Relaxed structures: amorphous In37Sn33Si30 oxide

A learned potential made each cell by melting and quenching, and DFT then relaxed it at 0 K.

A cell of the glass, with its volume free (In14O67Si11Sn12), relaxed in r2SCAN+rVV10:
104
Lattice="11.0179 0 0 0 11.0179 0 0 0 11.0179" pbc="T T T"
O 1.149 6.394 0.43
O 6.816 6.689 0.628
O 9.506 7.785 0.584
In 2.51 8.132 0.712
In 6.451 4.377 0.775
O 4.632 9.355 1.048
O 5.981 2.406 1.112
O 10.402 3.153 1.228
Sn 7.459 1.085 1.312
O 2.815 2.567 1.54
O 0.19 10.149 1.469
O 4.584 4.987 1.584
Sn 5.293 7.528 1.61
O 8.023 4.791 2.026
Si 0.741 6.041 1.97
In 4.328 1.13 2.145
O 10.247 5.472 2.114
In 8.499 6.893 2.102
O 8.61 10.542 2.189
Si 9.391 3.916 2.323
In 0.986 2.388 2.444
O 1.746 4.894 2.507
O 3.544 7.503 2.504
O 6.132 0.141 2.593
O 8.389 2.447 2.636
Si 10.203 10.549 2.644
O 0.855 7.493 2.693
O 6.839 8.176 2.735
Sn 3.54 4.06 3.044
O 10.6 1.032 3.132
O 3.041 10.913 3.205
Sn 7.19 9.881 3.725
O 10.137 3.643 3.82
O 4.366 2.47 3.904
O 10.197 9.637 3.935
O 9.311 7.119 4.15
O 1.76 3.056 4.301
In 3.021 7.074 4.424
Sn 9.135 1.892 4.48
Sn 0.136 8.042 4.545
O 4.068 5.28 4.555
Si 3.047 10.234 4.644
O 7.746 0.453 4.746
O 2.021 8.949 4.669
O 7.02 6.217 4.89
O 1.108 6.205 5.02
O 4.507 9.712 5.246
Sn 0.471 4.29 5.318
Si 8.143 7.274 5.338
O 7.568 8.799 5.336
O 2.46 0.358 5.743
O 10.539 1.429 5.812
In 3.242 2.471 5.855
O 8.011 2.729 5.903
In 5.6 5.843 6.241
O 9.954 4.474 6.442
O 3.542 7.249 6.446
In 6.73 1.181 6.457
O 10.926 8.442 6.482
O 1.943 3.999 6.676
O 5.055 2.385 6.788
O 8.858 6.954 6.786
Si 10.248 0.781 7.272
Sn 4.762 9.193 7.314
Si 2.11 0.032 7.372
O 8.84 0.018 7.445
Sn 2.52 5.799 7.352
Si 10.317 7.306 7.432
O 6.988 4.728 7.522
O 4.326 4.9 7.546
O 0.462 6.154 7.645
O 5.877 7.549 7.573
O 6.096 10.658 7.617
Sn 8.662 3.635 7.651
O 2.896 9.709 7.725
O 0.524 10.907 7.675
O 2.628 1.411 8.024
O 10.11 2.102 8.273
Sn 5.567 3.527 8.425
O 7.203 2.241 8.522
O 10.079 7.497 9.064
In 7.67 10.966 9.141
O 2.37 5.887 9.293
O 9.473 4.296 9.547
O 4.952 9.244 9.481
In 6.161 7.271 9.606
O 7.795 8.728 9.639
In 0.322 5.441 9.691
O 4.137 3.177 9.828
O 5.883 5.042 9.897
In 2.569 1.883 10.075
O 1.068 3.465 10.106
O 10.034 9.915 10.118
Si 9.297 8.441 10.171
Sn 10.303 2.506 10.275
O 1.649 9.429 10.487
O 0.666 0.921 10.642
In 3.718 5.066 10.585
Si 4.947 10.264 10.745
O 8.717 1.329 10.755
O 4.212 7.085 10.901
Si 0.398 10.337 10.882
O 6.475 10.909 10.857
O 3.888 0.463 10.978

A cell of the glass, with its volume free (In12O64Si11Sn12), relaxed in r2SCAN+rVV10:
99
Lattice="10.8433 0 0 0 10.8433 0 0 0 10.8433" pbc="T T T"
Sn 7.861 6.345 0.026
O 3.838 3.879 0.42
Sn 2.533 8.824 0.447
Sn 7.921 9.884 0.478
O 5.152 0.807 0.733
Si 1.314 1.032 0.678
O 3.419 6.985 0.933
O 7.31 7.969 0.905
O 9.825 9.66 0.959
O 9.687 3.377 1.102
O 10.777 1.038 1.492
Sn 2.774 5.167 1.627
In 7.623 3.57 1.689
O 0.789 4.983 1.709
O 2.501 1.058 1.808
O 8.267 5.588 1.835
O 10.403 7.362 1.826
O 3.792 9.095 2.081
In 4.418 2.095 2.165
Si 10.066 2.258 2.238
Si 10.528 8.922 2.181
O 1.295 9.293 2.207
O 5.437 6.366 2.349
O 7.364 9.89 2.501
Si 4.224 7.538 2.581
O 8.556 1.829 2.654
O 6.03 3.274 2.879
O 3.394 3.848 3.021
Sn 10.056 5.804 2.97
In 7.086 7.73 2.977
O 3.006 6.618 3.267
Sn 2.649 10.479 3.279
O 0.276 2.552 3.452
O 9.938 9.358 3.659
O 4.347 0.537 3.771
In 8.422 0.148 3.865
O 9.186 4.242 3.885
In 5.031 4.867 3.907
O 5.229 8.192 3.887
O 8.658 7.005 4.089
O 0.351 6.665 4.567
O 1.539 0.608 4.816
O 2.823 9.095 4.751
Si 0.304 1.712 4.853
O 9.79 0.955 5.145
O 6.574 5.466 5.246
In 5.031 9.847 5.186
In 2.337 6.683 5.254
Sn 9.895 8.051 5.312
O 6.936 0.036 5.408
Sn 8.142 4.375 5.555
O 4.052 5.616 5.591
O 7.842 2.513 5.976
O 0.616 2.82 6.056
O 10.835 9.387 6.358
Sn 1.926 9.851 6.385
Si 6.975 1.281 6.485
O 9.79 4.99 6.573
O 3.696 0.071 6.661
O 5.464 1.833 6.674
O 8.438 7.777 6.704
O 5.668 8.529 6.837
Si 0.358 4.186 6.926
O 1.571 5.244 6.872
In 5.405 6.443 6.906
O 2.496 7.93 6.99
Si 4.224 1.317 7.597
O 7.466 4.945 7.712
O 7.564 0.538 7.866
O 3.085 2.485 8.025
O 10.814 7.235 7.978
Sn 9.028 6.407 8.07
O 1.491 10.638 8.122
In 7.171 9.05 8.171
O 0.144 3.615 8.432
In 1.042 1.732 8.518
O 3.946 5.968 8.456
Sn 1.896 6.683 8.453
O 5.482 3.563 8.678
O 10.016 0.855 8.87
O 8.136 2.801 8.895
O 4.837 0.829 8.977
Si 7.003 3.941 8.964
O 7.29 7.039 9.046
Si 8.477 1.231 9.133
In 10.83 9.499 9.126
Sn 3.694 4.138 9.301
O 8.835 9.214 9.435
O 1.921 5.13 9.81
O 9.519 5.682 9.924
O 1.387 8.004 9.913
O 6.352 9.834 10.015
O 3.867 9.595 10.13
Si 4.996 10.724 10.284
O 1.352 2.341 10.544
O 7.027 4.512 10.524
In 0.141 4.271 10.556
O 8.036 0.941 10.654
O 1.385 10.512 10.681

A cell of the glass, with its volume free (In14O67Si11Sn12), relaxed in r2SCAN+rVV10:
104
Lattice="10.9096 0 0 0 10.9096 0 0 0 10.9096" pbc="T T T"
O 2.719 4.992 0.015
O 3.219 2.373 0.07
In 9.103 9.467 0.246
Si 10.594 2.463 0.253
O 7.882 6.303 0.35
O 4.546 9.477 0.473
O 0.284 9.539 0.772
Si 3.317 3.73 0.885
In 6.12 7.696 1.143
O 4.843 4.118 1.301
O 2.418 0.09 1.376
O 8.45 0.279 1.368
O 4.019 7.299 1.717
O 6.022 1.1 1.762
O 0.071 2.033 1.754
O 7.293 4.11 1.769
O 2.451 3.673 2.249
O 9.413 8.507 2.221
In 4.397 10.661 2.245
Si 7.478 0.347 2.687
Sn 1.764 1.711 2.667
Sn 5.97 2.958 2.684
Sn 0.375 9.223 2.74
O 6.712 9.745 2.724
In 8.416 5.504 2.893
O 6.813 6.997 2.99
O 1.838 7.931 2.967
O 9.814 4.136 3.113
Si 3.42 7.751 3.151
O 3.552 1.27 3.441
O 0.792 0.121 3.591
O 7.425 1.796 3.582
O 4.184 9.071 3.741
Sn 8.161 8.587 3.786
O 4.721 3.69 4.044
O 3.9 6.468 4.099
O 8.595 10.604 4.068
In 2.725 4.65 4.236
O 9.13 6.894 4.445
O 1.503 2.809 4.478
O 0.904 5.679 4.48
O 7.035 4.875 4.581
O 5.569 0.414 4.803
Sn 10.691 3.787 4.784
O 10.779 8.992 4.76
Sn 5.781 6.577 4.902
Sn 10.596 0.17 5.261
O 9.761 2.026 5.27
In 4.332 2.087 5.29
O 6.86 8.297 5.283
In 7.599 1.055 5.669
Sn 10.796 7.028 5.653
Sn 5.249 9.637 5.734
O 6.303 2.7 6.144
Si 6.853 4.223 6.106
O 3.186 4.456 6.258
O 4.702 7.79 6.306
O 10.485 4.978 6.467
O 5.854 5.44 6.603
O 3.315 10.064 6.615
O 1.054 0.578 6.808
O 9.257 10.894 6.754
O 8.188 4.194 6.939
O 6.655 10.413 6.972
O 3.568 1.702 7.109
O 1.34 7.423 7.106
O 9.78 7.958 7.191
Si 2.587 0.441 7.351
Si 9.593 4.344 7.723
In 3.155 8.249 7.694
Si 3.216 4.689 7.833
In 8.203 9.3 7.802
O 10.119 2.914 8.13
In 10.277 0.902 8.431
O 3.566 6.264 8.37
In 5.685 6.551 8.423
O 1.757 4.35 8.537
O 7.526 7.484 8.549
O 4.406 3.921 8.601
Sn 0.213 7.869 8.779
O 9.626 5.54 8.855
O 4.978 8.67 8.896
O 2.776 0.366 8.982
O 0.27 9.876 8.973
O 7.226 5.2 9.17
In 4.423 1.994 9.305
O 8.643 10.744 9.426
O 5.701 0.307 9.644
Si 8.394 6.459 9.602
O 2.31 8.626 9.695
Si 1.306 4.872 9.998
O 1.031 6.464 10.022
O 9.504 7.747 9.996
Si 5.509 9.67 10.073
O 0.428 1.296 10.221
O 6.199 2.78 10.242
Sn 1.61 10.505 10.478
In 7.496 1.25 10.598
O 5.269 6.356 10.583
In 3.242 7.072 10.684
O 6.938 9.099 10.726
O 9.057 2.577 10.762
O 0.35 3.919 10.814
Sn 6.467 4.627 10.899

A cell of the glass, with its volume free (In12O62Si11Sn11), relaxed in r2SCAN+rVV10:
96
Lattice="10.9302 0 0 0 10.9302 0 0 0 10.9302" pbc="T T T"
O 5.146 0.8 0.162
Sn 9.791 1.711 0.186
O 2.835 4.215 0.311
O 7.628 6.442 0.31
Sn 0.836 9.686 0.262
O 2.128 8.152 0.89
In 2.44 6.165 0.984
O 5.792 3.493 1.051
Si 7.64 7.888 1.166
O 0.513 1.46 1.281
O 8.172 2.069 1.286
In 5.959 5.64 1.368
O 4.529 9.286 1.531
O 3.151 1.6 1.871
O 8.97 8.241 2.02
Sn 4.628 0.208 2.052
In 3.807 3.65 2.094
O 6.418 7.586 2.232
O 0.377 9.66 2.158
Si 1.581 1.849 2.384
O 4.079 5.767 2.364
O 0.901 6.078 2.45
Sn 6.966 2.885 2.727
O 7.53 4.828 2.721
O 1.669 3.452 2.768
O 6.162 1.057 2.893
Sn 0.859 8.02 3.138
In 4.697 8.14 3.356
Si 8.704 8.463 3.637
O 1.482 0.906 3.675
O 5.114 3.506 3.729
O 2.692 8.086 3.806
O 7.646 9.594 3.929
O 9.703 4.706 4.074
Sn 0.771 4.826 4.14
O 8.234 7.002 4.126
O 4.599 10.301 4.102
Si 8.235 5.397 4.167
O 10.163 8.729 4.345
O 7.8 2.219 4.432
In 6.682 0.15 4.851
O 0.692 6.734 4.928
Sn 5.054 4.975 5.101
Si 1.168 1.37 5.18
O 0.922 2.988 5.247
O 7.068 4.906 5.206
O 4.745 6.923 5.172
O 2.726 5.011 5.283
O 10.926 0.392 5.643
In 2.626 7.248 5.83
Si 8.233 2.442 5.968
O 2.532 1.259 6.098
O 5.275 1.343 6.117
Sn 3.889 10.608 6.093
O 8.447 0.808 6.317
In 10.313 7.833 6.309
O 2.562 9.236 6.34
O 9.51 3.27 6.371
O 8.98 6.328 6.492
O 5.857 9.744 6.459
O 4.593 3.808 6.732
In 2.429 3.423 6.759
Si 9.922 0.298 6.909
O 7.096 2.937 7.002
Si 5.564 2.547 7.214
O 9.765 9.669 7.359
O 0.941 7.126 7.487
O 0.797 4.185 7.868
Si 8.314 6.063 7.915
O 10.461 1.268 8.075
O 6.681 5.819 8.106
Si 5.846 10.003 8.089
O 4.371 10.788 8.166
Sn 9.888 3.248 8.322
O 8.339 7.561 8.715
O 7.162 10.671 8.711
O 5.356 2.321 8.801
O 2.652 2.66 8.787
O 9.077 4.966 8.807
O 5.425 8.671 8.944
Si 1.284 7.416 9.045
O 2.79 7.927 9.023
In 8.854 9.516 9.346
O 8.52 2.209 9.596
Sn 6.5 7.135 9.593
In 3.645 1.123 9.652
Sn 1.585 4.071 9.719
O 0.173 8.458 9.718
O 1.265 6.038 10.006
O 10.819 3.195 10.225
In 6.665 2.086 10.446
In 3.862 8.718 10.543
O 2.531 10.546 10.572
O 10.036 10.709 10.636
O 4.898 6.709 10.737
O 7.407 8.925 10.886

A cell of the glass, with its volume free (In14O67Si11Sn12), relaxed in r2SCAN+rVV10:
104
Lattice="11.0922 0 0 0 11.0922 0 0 0 11.0922" pbc="T T T"
O 4.886 6.386 0.118
O 3.698 8.73 0.057
Si 3.415 10.378 0.283
O 6.329 2.079 0.474
O 7.51 4.388 0.492
Sn 8.454 6.172 0.481
Si 10.827 4.147 0.69
In 6.509 10.71 0.794
In 9.767 0.98 0.943
O 0.606 8.782 0.933
O 10.384 5.699 0.994
O 2.082 6.448 0.996
O 1.299 3.758 1.076
O 4.198 4.247 1.242
O 9.787 3.188 1.463
O 3.148 1.893 1.95
O 3.128 10.217 1.91
Sn 5.057 2.579 1.983
O 7.268 6.724 2.007
In 2.521 8.187 2.024
In 5.425 5.76 2.134
O 0.541 1.558 2.199
Si 1.749 2.644 2.221
O 9.545 7.977 2.291
Si 10.804 8.958 2.286
O 5.472 0.718 2.53
O 7.274 9.798 2.523
O 10.316 10.514 2.481
O 8.372 1.349 2.559
O 4.321 7.514 2.724
O 6.47 3.822 2.872
Sn 8.621 3.218 3.245
Sn 7.879 8.098 3.398
O 0.864 8.575 3.437
In 3.798 0.01 3.706
O 1.772 3.319 3.706
O 9.29 4.968 3.779
In 7.037 0.308 3.912
Sn 10.98 0.749 3.932
O 5.16 5.686 4.235
O 1.798 0.194 4.296
O 4.299 3.071 4.285
O 9.948 2.258 4.652
Sn 4.638 7.578 4.706
O 6.407 8.417 4.727
O 3.286 9.114 4.698
O 7.269 2.523 4.849
Si 2.815 3.342 4.97
Sn 5.949 4.064 5.019
O 9.077 7.796 5.01
O 5.274 0.278 5.121
Sn 1.406 9.51 5.2
O 10.706 10.443 5.332
In 9.431 5.779 5.673
O 8.022 10.942 5.685
O 2.681 4.671 5.848
O 7.417 5.203 5.884
O 2.535 2.08 5.953
In 8.546 2.014 6.374
In 9.243 9.394 6.442
O 4.135 6.952 6.515
O 0.589 8.299 6.465
In 6.122 10.784 6.907
O 5.464 3.845 7.037
O 0.18 5.855 7.16
O 4.839 9.339 7.406
Si 2.373 1.685 7.518
O 9.118 3.858 7.519
O 1.855 0.174 7.603
O 9.421 7.465 7.635
Si 4.967 7.769 7.639
O 9.931 1.266 7.67
Si 0.003 7.411 7.674
In 2.01 4.907 7.756
O 6.502 7.174 7.769
O 7.151 1.206 7.92
In 7.244 4.991 7.927
O 7.623 9.688 8.146
O 3.901 1.951 8.185
O 1.313 2.836 8.156
Si 4.81 3.285 8.426
O 10.025 9.934 8.464
Sn 10.369 2.782 8.868
Sn 8.647 0.267 9.022
O 4.239 7.407 9.047
O 0.7 8.03 8.996
O 3.786 4.373 9.08
Sn 7.925 7.969 9.112
In 0.763 10.449 9.193
O 6.162 3.49 9.378
O 7.824 5.994 9.619
O 1.692 5.663 9.657
O 8.481 2.391 9.994
O 10.665 1.053 10.126
O 10.676 4.155 10.184
Si 4.876 7.841 10.47
O 6.352 8.519 10.492
O 9.286 7.77 10.643
O 2.143 10.853 10.572
Si 7.178 3.104 10.65
In 0.429 7.076 10.809
Sn 3.178 5.252 10.9
O 8.33 10.868 10.942
O 4.775 11.089 10.943
